Relaxed structures from a DFT study of the gas-phase abstraction HfF4 + SiH3 → HfF3 + SiH3F

They can include metastable forms and fragments. Learned potentials proposed many of the starting structures.

The reactants' complex (4 F, 3 H, 1 Hf and 1 Si atoms, doublet), relaxed in ωB97X-D3(BJ):
9
pbc="F F F"
Hf 0.334 -1.1 -0.969
F 1.834 -1.02 0.219
F 0.129 0.466 -2.053
F -1.289 -1.665 -0.122
F 0.756 -2.493 -2.202
Si -0.375 1.236 1.091
H -0.411 0.591 2.426
H 0.717 2.23 0.952
H -1.695 1.755 0.658
